Relaxed structures: Fm-3m CaSe(100) on Pm-3m BaSnO3(100)

1 cell of CaSe(100) on 1 of BaSnO3(100), with [01-1] along [010]; the film is strained by −1.5% and −1.5% in the plane and +0.7% along its normal. The learned potential PET-MAD placed the film on the substrate, for up to three pairs of terminations. DFT then relaxed up to 6 Å on each side of the interface, with the rest of the substrate held and the rest of the film rigid, and the same atoms of each slab alone.

The interface (5 Ba, 7 Ca, 15 O, 7 Se and 5 Sn atoms), relaxed in r2SCAN+rVV10:
39
Lattice="4.1233 0 0 0 4.1233 0 0 0 53.76" pbc="T T F"
O 2.059 2.06 7.403
Ba 0.001 4.122 7.527
Sn 2.061 2.059 9.442
O 0 2.06 9.463
O 2.062 4.122 9.464
O 2.061 2.062 11.513
Ba 4.121 4.12 11.542
O 2.062 0 13.576
O 0 2.062 13.576
Sn 2.062 2.062 13.576
Ba 0 0 15.638
O 2.062 2.062 15.638
O 2.062 0 17.699
O 0 2.062 17.699
Sn 2.062 2.062 17.699
Ba 0 0 19.761
O 2.062 2.062 19.761
O 2.063 0.002 21.819
O 0.001 2.063 21.819
Sn 2.063 2.063 21.82
Ba 0.002 0.003 23.883
O 2.064 2.064 23.876
Sn 2.065 2.065 25.937
O 2.064 0.004 25.954
O 0.003 2.064 25.954
Ca 0.005 0.006 27.861
Se 2.066 2.067 28.53
Se 0.011 0.015 31.318
Ca 2.073 2.077 31.452
Ca 0.012 0.016 34.349
Se 2.074 2.078 34.349
Se 0.012 0.016 37.33
Ca 2.074 2.078 37.33
Ca 0.012 0.016 40.312
Se 2.074 2.078 40.312
Se 0.012 0.016 43.263
Ca 2.077 2.079 43.302
Ca 0.013 0.016 46.174
Se 2.075 2.077 46.292

The strained slab of Fm-3m CaSe(100) alone (7 Ca and 7 Se atoms), relaxed in r2SCAN+rVV10:
14
Lattice="4.1233 0 0 0 4.1233 0 0 0 32" pbc="T T F"
Se 2.096 2.107 7.041
Ca 0.035 0.045 7.157
Ca 2.096 2.108 10.023
Se 0.034 0.046 10.066
Ca 0.036 0.047 13.016
Se 2.098 2.109 13.016
Se 0.036 0.047 15.998
Ca 2.098 2.109 15.998
Ca 0.036 0.047 18.979
Se 2.098 2.109 18.979
Se 0.036 0.048 21.931
Ca 2.1 2.11 21.969
Ca 0.037 0.047 24.841
Se 2.098 2.108 24.959

The interface (5 Ba, 7 Ca, 15 O, 7 Se and 5 Sn atoms), relaxed in r2SCAN+rVV10:
39
Lattice="4.1233 0 0 0 4.1233 0 0 0 53.76" pbc="T T F"
Sn 2.06 2.06 7.329
O 4.122 2.059 7.311
O 2.064 4.122 7.311
Ba 4.122 4.12 9.302
O 2.062 2.061 9.355
O 0.001 2.061 11.411
Sn 2.062 2.06 11.417
O 2.064 4.122 11.412
Ba 0 0 13.472
O 2.062 2.062 13.472
O 2.062 0 15.533
O 0 2.062 15.533
Sn 2.062 2.062 15.533
Ba 0 0 17.595
O 2.062 2.062 17.595
O 2.062 0 19.657
O 0 2.062 19.657
Sn 2.062 2.062 19.657
Ba 0 0 21.683
O 2.062 2.061 21.719
O 0.001 2.061 23.741
O 2.062 4.123 23.741
Sn 2.062 2.061 23.797
Ba 0.001 4.123 25.614
O 2.062 2.061 25.882
Ca 2.064 2.059 28.409
Se 0.002 4.121 28.684
Se 2.065 2.058 31.52
Ca 0.003 4.12 31.588
Ca 2.065 2.058 34.521
Se 0.004 4.12 34.521
Se 2.065 2.058 37.503
Ca 0.004 4.12 37.503
Ca 2.065 2.058 40.484
Se 0.004 4.12 40.484
Se 2.065 2.058 43.436
Ca 0.006 4.121 43.475
Ca 2.066 2.058 46.346
Se 0.005 4.119 46.465
